Relaxed surfaces of Nb3Ni2Si (Fd-3m)

Miller indices refer to the conventional cell with roughly a = 11.2 Å. A slab's termination, or an adsorbate's site, needn't be the most stable one. Unless it was free, the lattice is the bulk crystal's, which may come from another functional.

A (111) slab (24 Nb, 16 Ni and 8 Si atoms), relaxed in r2SCAN with the first 17 atoms held:
48
Lattice="7.8862 0 0 -3.9431 6.8297 0 0 0 26.2794" pbc="T T F"
Nb 1.972 0.717 11.436
Nb -0.365 4.764 11.436
Nb 4.308 4.764 11.436
Si 1.972 3.415 11.943
Nb -0.365 2.066 12.45
Nb 4.308 2.066 12.45
Nb 1.972 6.113 12.45
Ni 1.972 1.919 13.829
Ni 0.676 4.163 13.829
Ni 3.267 4.163 13.829
Nb -1.972 3.836 14.06
Nb -3.578 6.619 14.06
Nb -0.365 6.619 14.06
Ni 5.915 1.138 14.381
Si 0 2.277 15.163
Si 3.943 2.277 15.163
Si 1.972 5.691 15.163
Ni -1.972 4.209 7.487
Ni -3.255 6.432 7.487
Ni -0.688 6.432 7.487
Nb -0.462 2.01 7.756
Nb 4.405 2.01 7.756
Nb 1.972 6.225 7.756
Ni 1.972 3.415 8.004
Si 1.972 1.179 8.637
Si 0.035 4.533 8.637
Si 3.908 4.533 8.637
Ni -1.972 5.691 9.526
Nb 4.287 0.198 9.837
Nb 7.543 0.198 9.837
Nb 5.915 3.018 9.837
Ni 0.683 2.671 10.072
Ni 3.26 2.671 10.072
Ni 1.972 4.903 10.072
Ni 1.972 3.415 15.91
Nb 1.972 0.759 16.325
Nb -0.329 4.743 16.325
Nb 4.272 4.743 16.325
Ni 4.633 0.398 16.475
Ni 7.197 0.398 16.475
Ni 5.915 2.619 16.475
Nb 0.393 2.503 17.905
Nb 3.55 2.503 17.905
Nb 1.972 5.238 17.905
Si 5.915 1.138 18.429
Nb -1.972 4.021 18.623
Nb -3.418 6.526 18.623
Nb -0.525 6.526 18.623

A (111) slab (48 Nb, 32 Ni and 16 Si atoms), relaxed in r2SCAN with the first 28 atoms held:
96
Lattice="7.8862 0 0 0 13.6593 0 0 0 27.6581" pbc="T T F"
Ni 1.972 5.691 11.898
Ni 5.915 12.521 11.898
Nb 0.365 0.211 12.219
Nb 3.578 0.211 12.219
Nb 1.972 2.994 12.219
Nb 4.308 7.04 12.219
Nb 7.521 7.04 12.219
Nb 5.915 9.823 12.219
Ni 4.619 2.667 12.45
Ni 7.21 2.667 12.45
Ni 5.915 4.911 12.45
Ni 0.676 9.497 12.45
Ni 3.267 9.497 12.45
Ni 1.972 11.74 12.45
Nb 5.915 0.717 13.829
Nb 0.365 4.764 13.829
Nb 3.578 4.764 13.829
Nb 1.972 7.547 13.829
Nb 4.308 11.593 13.829
Nb 7.521 11.593 13.829
Si 5.915 3.415 14.336
Si 1.972 10.244 14.336
Nb 0.365 2.066 14.843
Nb 3.578 2.066 14.843
Nb 5.915 6.113 14.843
Nb 4.308 8.896 14.843
Nb 7.521 8.896 14.843
Nb 1.972 12.942 14.843
Nb 4.443 6.904 7.577
Nb 7.386 6.904 7.577
Nb 5.915 9.226 7.83
Si 1.972 5.726 7.887
Si 5.915 12.206 7.934
Nb 4.328 4.303 8.423
Nb 7.502 4.303 8.423
Nb 1.972 8.421 8.365
Nb 0.42 11.123 8.45
Nb 3.523 11.123 8.45
Nb 5.915 1.502 8.507
Ni 1.972 4.133 9.668
Ni 4.606 13.252 9.664
Ni 7.223 13.252 9.664
Ni 0.694 6.404 9.803
Ni 3.249 6.404 9.803
Ni 5.915 11.023 9.889
Nb 0.351 2.06 10.007
Nb 3.592 2.06 10.007
Nb 5.915 6.226 9.971
Nb 4.272 8.877 9.996
Nb 7.557 8.877 9.996
Nb 1.972 12.946 10.033
Ni 5.915 3.477 10.313
Ni 1.972 10.245 10.378
Si 5.915 1.159 11.11
Si 3.949 4.553 11.105
Si 7.881 4.553 11.105
Si 1.972 7.959 11.097
Si 0.012 11.38 11.109
Si 3.931 11.38 11.109
Ni 5.915 1.933 16.209
Ni 4.622 4.151 16.212
Ni 7.208 4.151 16.212
Ni 1.972 8.719 16.21
Ni 0.667 11.004 16.196
Ni 3.276 11.004 16.196
Nb 1.972 3.807 16.461
Nb 0.361 6.595 16.468
Nb 3.582 6.595 16.468
Nb 5.915 10.701 16.473
Nb 4.312 13.467 16.453
Nb 7.517 13.467 16.453
Ni 1.972 1.135 16.784
Ni 5.915 7.978 16.797
Si 0.008 9.121 17.528
Si 3.935 9.121 17.528
Si 1.972 12.485 17.53
Si 5.915 5.683 17.631
Si 3.989 2.279 17.657
Si 7.84 2.279 17.657
Ni 1.972 10.23 18.247
Ni 5.915 3.438 18.263
Nb 5.915 0.577 18.559
Nb 0.415 4.855 18.564
Nb 3.528 4.855 18.564
Nb 1.972 7.551 18.68
Nb 4.324 11.57 18.662
Nb 7.506 11.57 18.662
Ni 1.972 2.645 18.786
Ni 0.71 0.361 18.87
Ni 3.233 0.361 18.87
Ni 4.626 7.269 18.884
Ni 7.203 7.269 18.884
Ni 5.915 9.417 19.009
Nb 0.403 9.338 20.095
Nb 3.54 9.338 20.095
Nb 1.972 12 20.082

A (110) slab (36 Nb, 24 Ni and 12 Si atoms), relaxed in r2SCAN with the first 24 atoms held:
72
Lattice="7.8862 0 0 0 11.1528 0 0 0 25.3139" pbc="T T F"
Ni 5.915 0.478 11.333
Ni 1.972 10.675 11.333
Nb 0.365 4.182 11.644
Nb 3.578 4.182 11.644
Nb 4.308 6.97 11.644
Nb 7.521 6.97 11.644
Si 5.915 2.788 12.009
Si 1.972 8.365 12.009
Nb 0.365 1.394 12.374
Nb 3.578 1.394 12.374
Nb 4.308 9.759 12.374
Nb 7.521 9.759 12.374
Ni 5.915 5.098 12.685
Ni 1.972 6.054 12.685
Nb 5.915 0.878 13.981
Ni 4.619 3.266 13.981
Ni 7.21 3.266 13.981
Nb 1.972 3.666 13.981
Si 0 5.576 13.981
Si 3.943 5.576 13.981
Nb 5.915 7.486 13.981
Ni 0.676 7.886 13.981
Ni 3.267 7.886 13.981
Nb 1.972 10.275 13.981
Ni 5.915 5.139 7.702
Ni 1.972 6.014 7.702
Nb 0.358 1.379 7.772
Nb 3.585 1.379 7.772
Nb 4.301 9.774 7.772
Nb 7.528 9.774 7.772
Si 5.915 2.784 8.027
Si 1.972 8.369 8.027
Nb 0.441 4.056 8.442
Nb 3.502 4.056 8.442
Nb 4.384 7.096 8.442
Nb 7.445 7.096 8.442
Ni 5.915 0.503 8.595
Ni 1.972 10.65 8.595
Si 0 0 10.04
Si 3.943 0 10.04
Nb 1.972 1.944 9.966
Ni 4.644 2.3 10.04
Ni 7.185 2.3 10.04
Ni 0.701 8.853 10.04
Ni 3.242 8.853 10.04
Nb 5.915 9.208 9.966
Nb 5.915 4.723 10.061
Nb 1.972 6.43 10.061
Ni 5.915 5.075 15.235
Ni 1.972 6.078 15.235
Nb 0.385 1.37 15.523
Nb 3.558 1.37 15.523
Nb 4.328 9.783 15.523
Nb 7.501 9.783 15.523
Si 5.915 2.805 15.935
Si 1.972 8.348 15.935
Nb 0.399 4.227 16.36
Nb 3.544 4.227 16.36
Nb 4.342 6.926 16.36
Nb 7.487 6.926 16.36
Ni 5.915 0.531 16.655
Ni 1.972 10.622 16.655
Nb 1.972 1.961 17.643
Nb 5.915 9.191 17.643
Si 0 0 17.844
Si 3.943 0 17.844
Ni 4.605 2.333 17.831
Ni 7.225 2.333 17.831
Nb 5.915 4.707 17.778
Nb 1.972 6.446 17.778
Ni 0.661 8.82 17.831
Ni 3.282 8.82 17.831

A (311) slab (48 Nb, 32 Ni and 16 Si atoms), relaxed in r2SCAN with the first 35 atoms held:
96
Lattice="7.8862 0 0 -3.9431 13.0778 0 0 0 27.6086" pbc="T T F"
Nb 0.365 0.859 11.282
Nb 3.578 0.859 11.282
Nb 1.972 7.508 11.904
Ni 5.915 4.535 12.002
Nb -0.365 9.181 12.123
Nb 4.308 9.181 12.123
Ni 0.676 11.685 12.291
Ni 3.267 11.685 12.291
Si 5.915 0.594 12.699
Nb 1.972 2.752 12.745
Nb -1.972 11.514 12.653
Ni -0.676 2.582 13.107
Ni 4.619 2.582 13.107
Nb 0.365 5.086 13.275
Nb 3.578 5.086 13.275
Ni 1.972 9.732 13.395
Nb -1.972 6.759 13.493
Nb 0.365 0.33 14.115
Nb 3.578 0.33 14.115
Ni -1.972 9.324 14.26
Si 5.915 4.161 14.38
Si 0 10.7 14.38
Si 3.943 10.7 14.38
Ni 1.972 12.076 14.5
Nb 0.365 7.992 14.645
Nb 3.578 7.992 14.645
Nb 5.915 1.563 15.267
Ni -1.972 11.668 15.365
Nb 0.365 3.237 15.486
Nb 3.578 3.237 15.486
Ni -0.676 5.741 15.653
Ni 4.619 5.741 15.653
Nb 1.972 5.57 16.015
Si -1.972 7.728 16.062
Nb 1.972 9.886 16.108
Ni 1.972 8.154 7.604
Si 0.015 9.475 7.702
Si 3.928 9.475 7.702
Ni -1.972 10.808 7.799
Si 1.972 2.892 7.866
Nb 0.327 12.268 7.879
Nb 3.616 12.268 7.879
Nb -0.288 6.773 7.962
Nb 4.231 6.773 7.962
Ni 1.972 10.432 8.602
Nb -0.42 2.098 8.726
Nb 4.364 2.098 8.726
Ni 0.672 4.573 8.84
Ni 3.271 4.573 8.84
Nb 1.972 0.365 8.891
Nb -1.972 8.462 9.238
Nb 5.915 4.468 9.286
Si 1.972 6.532 9.29
Ni 0.687 8.516 9.781
Ni 3.256 8.516 9.781
Nb -0.421 10.926 9.978
Nb 4.364 10.926 9.978
Ni 1.972 2.685 10.139
Nb 1.972 12.748 10.07
Nb -0.356 6.281 10.745
Nb 4.3 6.281 10.745
Ni 5.915 2.207 10.888
Si -0.02 3.567 10.993
Si 3.963 3.567 10.993
Si 1.972 10.126 11.017
Ni 1.972 4.95 11.114
Ni -0.683 9.725 16.491
Ni 4.626 9.725 16.491
Nb 0.363 12.284 16.614
Nb 3.58 12.284 16.614
Ni 5.915 3.738 16.779
Nb 1.972 0.874 16.871
Nb 0.388 7.489 17.472
Nb 3.555 7.489 17.472
Ni 1.972 3.418 17.617
Si -0.013 4.781 17.73
Si 3.956 4.781 17.73
Si -1.972 11.307 17.698
Ni 5.915 6.108 17.762
Nb -0.38 2.008 18.09
Nb 4.323 2.008 18.09
Nb -1.972 8.619 18.736
Nb 1.972 12.809 18.74
Nb 0.392 10.386 18.797
Nb 3.551 10.386 18.797
Ni 1.972 5.727 18.869
Ni -3.189 12.879 19.047
Ni -0.755 12.879 19.047
Si 1.972 1.845 19.461
Nb 5.915 4.026 19.478
Nb 1.972 8.308 19.543
Ni 0.662 3.821 19.724
Ni 3.281 3.821 19.724
Nb -0.441 6.322 19.874
Nb 4.384 6.322 19.874
Ni -1.972 10.861 19.929

A (100) slab (24 Nb, 16 Ni and 8 Si atoms), relaxed in r2SCAN with the first 21 atoms held:
48
Lattice="7.8862 0 0 0 7.8862 0 0 0 25.5326" pbc="T T F"
Nb 4.308 2.336 10.694
Nb 7.521 2.336 10.694
Nb 4.308 5.55 10.694
Nb 7.521 5.55 10.694
Nb 5.915 0 11.21
Ni 0.676 0 11.61
Ni 3.267 0 11.61
Si 1.972 1.972 12.088
Si 1.972 5.915 12.088
Ni 0.676 3.943 12.566
Ni 3.267 3.943 12.566
Nb 5.915 3.943 12.966
Nb 4.308 1.607 13.482
Nb 7.521 1.607 13.482
Nb 4.308 6.279 13.482
Nb 7.521 6.279 13.482
Nb 1.972 0 13.998
Ni 1.972 2.648 14.398
Ni 1.972 5.239 14.398
Si 0 3.943 14.876
Si 3.943 3.943 14.876
Nb 1.972 0 7.439
Nb 0.564 2.375 8.006
Nb 3.379 2.375 8.006
Nb 0.564 5.511 8.006
Nb 3.379 5.511 8.006
Ni 5.915 1.295 8.78
Ni 5.915 6.592 8.78
Nb 5.915 3.943 8.892
Si 3.953 0 9.216
Si 7.876 0 9.216
Ni 1.972 1.241 9.873
Ni 1.972 6.645 9.873
Nb 1.972 3.943 10.09
Ni 5.915 2.65 15.316
Ni 5.915 5.236 15.316
Nb 5.915 0 15.619
Nb 0.447 1.616 16.301
Nb 3.497 1.616 16.301
Nb 0.447 6.27 16.301
Nb 3.497 6.27 16.301
Nb 1.972 3.943 16.789
Ni 4.624 3.943 17.116
Ni 7.205 3.943 17.116
Si 5.915 2.075 17.576
Si 5.915 5.811 17.576
Ni 4.723 0 17.819
Ni 7.106 0 17.819

A (331) slab (60 Nb, 40 Ni and 20 Si atoms), relaxed in r2SCAN with the first 41 atoms held:
120
Lattice="7.8862 0 0 3.9431 17.1876 0 0 0 27.8294" pbc="T T F"
Nb 9.858 16.233 11.794
Ni 4.619 15.844 11.886
Ni 7.21 15.844 11.886
Nb 3.578 5.344 11.96
Nb 8.251 5.344 11.96
Nb 5.915 13.519 12.434
Ni 5.915 1.667 12.507
Ni 1.972 7.405 12.544
Si 5.915 4.071 12.635
Ni 1.972 0.736 12.727
Ni 5.915 6.474 12.763
Nb 9.858 11.81 12.837
Nb 3.578 2.798 13.31
Nb 8.251 2.798 13.31
Ni 3.267 9.485 13.385
Ni 8.562 9.485 13.385
Nb 5.915 9.096 13.477
Nb 4.308 0.084 13.95
Nb 7.521 0.084 13.95
Si 3.943 7.237 13.915
Si 7.886 7.237 13.915
Nb 3.578 14.39 13.879
Nb 8.251 14.39 13.879
Si 5.915 15.831 13.915
Ni 4.619 4.988 14.445
Ni 7.21 4.988 14.445
Nb 1.972 5.378 14.353
Nb 4.308 11.676 14.519
Nb 7.521 11.676 14.519
Nb 5.915 2.664 14.993
Ni 1.972 7.999 15.066
Ni 5.915 13.737 15.103
Si 9.858 10.403 15.194
Ni 5.915 7.069 15.285
Ni 9.858 12.807 15.322
Nb 1.972 0.954 15.395
Nb 4.308 9.13 15.869
Nb 7.521 9.13 15.869
Ni 4.619 15.818 15.943
Ni 7.21 15.818 15.943
Nb 9.858 15.428 16.035
Ni 5.915 5.104 7.72
Ni 1.972 6.059 7.69
Nb 5.915 16.268 7.868
Ni 4.585 14.033 8.35
Ni 7.244 14.033 8.35
Nb 9.858 13.743 8.614
Si 5.915 3.074 8.726
Nb 0.403 1.652 8.759
Nb 3.541 1.652 8.759
Nb 3.531 4.434 8.811
Nb 8.298 4.434 8.811
Nb 4.477 7.132 8.792
Nb 7.352 7.132 8.792
Si 3.926 11.77 8.839
Si 7.904 11.77 8.839
Ni 3.261 9.481 9.327
Ni 8.568 9.481 9.327
Nb 5.915 9.975 9.336
Nb 8.261 16.217 9.401
Nb 11.454 16.217 9.401
Ni 5.915 1.064 9.868
Nb 1.972 7.142 9.906
Ni 5.915 12.581 9.885
Si 5.915 14.955 10.109
Ni 9.858 11.538 10.15
Ni 1.972 0.17 10.256
Nb 5.915 5.434 10.34
Ni 4.634 3.114 10.801
Ni 7.196 3.114 10.801
Nb 3.569 13.631 10.819
Nb 8.261 13.631 10.819
Nb 1.972 2.845 10.881
Si 3.937 0.913 11.345
Si 7.892 0.913 11.345
Nb 4.373 8.099 11.328
Nb 7.456 8.099 11.328
Si 9.858 9.495 11.354
Nb 4.322 10.973 11.399
Nb 7.508 10.973 11.399
Nb 3.591 3.512 16.414
Nb 8.239 3.512 16.414
Si 5.915 5.033 16.527
Nb 3.498 6.376 16.539
Nb 8.331 6.376 16.539
Si 3.954 13.553 16.48
Si 7.876 13.553 16.48
Nb 4.316 0.833 16.991
Nb 7.514 0.833 16.991
Ni 3.248 11.359 17.036
Ni 8.581 11.359 17.036
Nb 5.915 11.553 16.967
Nb 9.858 9.05 17.527
Ni 5.915 14.273 17.587
Ni 5.915 2.905 17.653
Si 5.915 16.702 17.717
Nb 5.915 7.778 17.816
Ni 1.972 1.901 17.922
Ni 9.858 13.418 17.965
Nb 3.572 15.445 18.427
Nb 8.258 15.445 18.427
Nb 1.972 4.527 18.457
Ni 4.642 4.898 18.587
Ni 7.187 4.898 18.587
Si 3.955 2.678 18.969
Si 7.874 2.678 18.969
Nb 3.53 7.217 19.1
Nb 8.3 7.217 19.1
Nb 4.391 10.133 19.083
Nb 7.439 10.133 19.083
Si 9.858 11.406 19.126
Nb 4.318 12.862 19.081
Nb 7.512 12.862 19.081
Nb 5.915 0.703 19.192
Ni 0.645 0.453 19.476
Ni 3.298 0.453 19.476
Si 5.915 6.166 20.011
Ni 9.858 9.219 19.97
Nb 5.915 15.436 19.973
Ni 5.915 8.45 20.232

A (211) slab (60 Nb, 40 Ni and 20 Si atoms), relaxed in r2SCAN with the first 46 atoms held:
120
Lattice="7.8862 0 0 0 19.3172 0 0 0 26.1628" pbc="T T F"
Nb 4.308 12.371 11.015
Nb 7.521 12.371 11.015
Nb 4.308 17.2 11.015
Nb 7.521 17.2 11.015
Ni 4.619 4.553 11.195
Ni 7.21 4.553 11.195
Ni 1.972 10.992 11.162
Nb 1.972 4.322 11.522
Nb 1.972 18.81 11.522
Ni 5.915 2.438 11.943
Si 5.915 6.439 11.943
Ni 5.915 10.44 11.943
Si 1.972 16.098 11.943
Nb 1.972 8.556 12.364
Nb 1.972 13.385 12.364
Ni 1.972 1.886 12.724
Ni 4.619 8.325 12.691
Ni 7.21 8.325 12.691
Nb 4.308 0.507 12.871
Nb 7.521 0.507 12.871
Nb 4.308 14.995 12.871
Nb 7.521 14.995 12.871
Si 0 3.22 13.081
Si 3.943 3.22 13.081
Nb 0.365 5.932 13.292
Nb 3.578 5.932 13.292
Nb 0.365 10.761 13.292
Nb 3.578 10.761 13.292
Ni 5.915 4.553 13.439
Ni 0.676 17.431 13.472
Ni 3.267 17.431 13.472
Nb 5.915 12.371 13.798
Nb 5.915 17.2 13.798
Si 1.972 0 14.22
Ni 1.972 4.001 14.22
Si 5.915 9.659 14.22
Ni 1.972 15.316 14.22
Nb 5.915 2.117 14.641
Nb 5.915 6.946 14.641
Ni 0.676 1.886 14.968
Ni 3.267 1.886 14.968
Ni 5.915 14.764 15
Nb 0.365 8.556 15.147
Nb 3.578 8.556 15.147
Nb 0.365 13.385 15.147
Nb 3.578 13.385 15.147
Si 5.915 0.016 7.624
Ni 5.915 4.009 7.617
Ni 4.665 1.899 8.169
Ni 7.164 1.899 8.169
Ni 1.972 14.755 8.274
Nb 1.972 6.504 8.417
Nb 4.346 8.534 8.421
Nb 7.484 8.534 8.421
Nb 1.972 1.875 8.513
Nb 4.356 13.333 8.483
Nb 7.473 13.333 8.483
Si 0.034 16.045 8.568
Si 3.909 16.045 8.568
Ni 5.915 17.266 8.665
Nb 0.401 4.309 8.802
Nb 3.542 4.309 8.802
Nb 0.338 18.822 8.858
Nb 3.605 18.822 8.858
Ni 0.656 10.956 8.95
Ni 3.287 10.956 8.95
Nb 5.915 6.016 9.172
Nb 5.915 10.688 9.211
Ni 1.972 8.934 9.523
Si 1.972 12.865 9.591
Ni 1.972 16.896 9.552
Si 5.915 3.178 9.726
Nb 5.915 14.958 10.043
Nb 5.915 0.367 10.227
Ni 5.915 8.323 10.526
Ni 0.688 14.762 10.465
Ni 3.255 14.762 10.465
Nb 0.357 2.046 10.64
Nb 3.587 2.046 10.64
Nb 0.383 6.924 10.595
Nb 3.56 6.924 10.595
Si 0.001 9.629 10.806
Si 3.942 9.629 10.806
Si 0.019 16.1 15.383
Si 3.924 16.1 15.383
Nb 4.319 4.373 15.554
Nb 7.51 4.373 15.554
Nb 4.32 18.827 15.571
Nb 7.51 18.827 15.571
Ni 4.636 10.984 15.703
Ni 7.193 10.984 15.703
Ni 1.972 17.424 15.665
Nb 1.972 5.943 16.095
Nb 1.972 10.801 16.137
Si 1.972 3.153 16.427
Ni 5.915 16.827 16.369
Ni 5.915 8.824 16.6
Si 5.915 12.885 16.563
Nb 1.972 0.403 17.014
Nb 1.972 15.042 16.973
Nb 4.204 6.963 17.214
Nb 7.625 6.963 17.214
Ni 1.972 8.392 17.338
Ni 4.616 14.764 17.311
Ni 7.213 14.764 17.311
Nb 4.31 1.936 17.394
Nb 7.519 1.936 17.394
Si 3.964 9.7 17.609
Si 7.866 9.7 17.609
Nb 5.915 3.995 17.657
Nb 0.4 12.411 17.687
Nb 3.543 12.411 17.687
Nb 0.382 17.248 17.81
Nb 3.561 17.248 17.81
Ni 0.724 4.483 17.917
Ni 3.219 4.483 17.917
Ni 5.915 10.976 17.885
Nb 5.915 18.91 17.946
Ni 1.972 2.423 18.579
Si 5.915 16.229 18.58

A (210) slab (60 Nb, 40 Ni and 20 Si atoms), relaxed in r2SCAN with the first 44 atoms held:
120
Lattice="11.1528 0 0 -5.5764 12.4692 0 0 0 27.2851" pbc="T T F"
Nb -1.394 9.813 11.379
Ni 2.31 1.888 11.558
Nb 1.394 9.121 11.61
Si 0 1.247 11.772
Si -2.788 7.482 11.772
Nb 4.182 5.842 11.934
Ni 8.843 0.605 11.986
Nb 6.97 5.15 12.165
Ni 0.478 3.527 12.378
Ni 6.054 7.695 12.414
Nb -3.666 11.846 12.396
Nb 0.878 11.846 12.396
Nb 1.394 6.073 12.626
Ni 3.266 10.617 12.805
Nb -1.394 5.38 12.857
Si 2.788 3.741 13.019
Si 5.576 9.975 13.019
Nb 6.97 2.101 13.181
Ni -3.266 9.334 13.233
Nb 4.182 1.409 13.412
Nb -0.878 8.105 13.643
Nb 3.666 8.105 13.643
Ni 5.098 12.255 13.625
Ni 5.098 3.955 13.661
Nb 9.759 2.332 13.873
Nb 1.394 1.64 14.104
Ni 7.886 6.876 14.052
Si 8.365 0 14.266
Si 5.576 6.235 14.266
Nb -1.394 10.83 14.428
Ni 3.266 5.593 14.48
Nb 1.394 10.137 14.659
Ni 6.054 0.214 14.907
Nb 0.878 4.364 14.889
Nb 7.486 4.364 14.889
Ni 6.054 8.515 14.872
Nb -4.182 11.06 15.12
Ni 3.266 3.135 15.299
Nb 4.182 10.368 15.351
Si 5.576 2.494 15.513
Si -2.788 8.728 15.513
Ni 7.886 1.852 15.727
Nb 1.394 7.089 15.675
Nb -1.394 6.397 15.906
Nb 7.391 1.793 7.713
Ni 6.101 5.8 7.687
Ni 3.295 0.531 8.04
Si -2.754 6.199 8.132
Si -0.052 12.433 8.083
Nb 1.342 4.607 8.264
Nb 3.944 7.559 8.3
Nb 6.348 8.552 8.255
Ni 2.267 11.842 8.315
Nb -1.383 3.93 8.459
Ni 5.028 2.289 8.636
Ni -0.467 6.439 8.684
Nb 4.632 10.761 8.658
Nb 4.088 4.716 8.858
Nb -2.025 10.584 8.89
Ni 2.287 9.447 9.027
Si 2.701 2.477 9.221
Nb 7.116 3.967 9.194
Si 0.018 8.673 9.265
Nb 9.648 0.981 9.446
Ni -2.326 8.066 9.42
Nb 1.285 0.142 9.606
Ni 0.464 2.676 9.831
Ni 0.477 10.968 9.837
Nb 1.958 6.872 9.903
Nb 6.385 6.713 10.004
Nb 6.87 1.053 10.204
Nb 4.118 0.381 10.431
Ni -2.285 5.648 10.366
Si -0.004 5.002 10.524
Si 2.793 11.217 10.547
Nb -4.185 9.639 10.646
Ni 2.27 4.335 10.747
Nb 4.263 8.894 10.781
Nb 4.682 3.17 11.104
Ni -0.491 7.283 11.142
Nb 9.234 3.131 11.181
Ni 5.083 11.467 11.165
Nb 10.314 0.572 16.143
Ni 5.073 4.753 16.111
Nb 3.626 0.618 16.155
Ni -0.495 8.941 16.154
Nb 4.262 7.334 16.494
Ni 2.306 11.846 16.53
Nb 6.968 6.616 16.635
Si 2.808 5 16.747
Nb -1.359 3.349 16.787
Si 0.009 11.231 16.77
Ni -2.265 10.585 16.929
Nb 1.41 2.659 17.193
Ni 6.083 1.022 17.276
Nb 6.407 9.545 17.268
Nb 1.933 9.336 17.404
Ni 0.502 5.269 17.476
Nb 6.927 3.662 17.624
Nb 4.174 2.776 17.926
Ni -2.328 8.147 17.9
Si 8.329 1.243 18.009
Si -0.01 7.53 18.025
Nb -3.895 12.371 18.092
Ni 2.309 6.769 18.262
Nb 4.198 11.453 18.333
Nb -1.98 5.53 18.401
Ni -0.483 1.476 18.553
Nb 4.722 5.523 18.611
Ni -0.458 9.779 18.592
Ni 2.261 4.322 18.917
Nb -1.193 12.33 18.912
Nb 6.347 7.746 19.043
Nb 3.934 8.74 18.951
Si -0.057 3.716 19.143
Si -2.721 10.093 19.145
Nb 1.39 11.667 19.075
Ni 8.856 3.09 19.315
Nb 6.38 2.038 19.608
Ni 6.167 10.484 19.593
